Relaxed crystal structures

Ag2CdSiSe2S2 (C2), relaxed in r2SCAN+rVV10:
{"group": "C2", "cell": {"a": 12.962, "b": 5.637, "c": 5.661, "beta": 115}, "sites": [["Ag", "4c", 0.2487, 0, 0.2901], ["Cd", "2a", 0, 0.5345, 0], ["Si", "2b", 0, 0.0351, 0.5], ["Se", "4c", 0.1228, 0.8036, 0.8321], ["S", "4c", 0.1057, 0.2428, 0.3763]]}

Cu2CdSiTe4 (I-42m), relaxed in HSEsol:
{"group": "I-42m", "cell": {"a": 6.088, "c": 11.763}, "sites": [["Cu", "4d", 0, 0.5, 0.25], ["Cd", "2a", 0, 0, 0], ["Si", "2b", 0, 0, 0.5], ["Te", "8i", 0.2294, 0.2294, 0.3666]]}
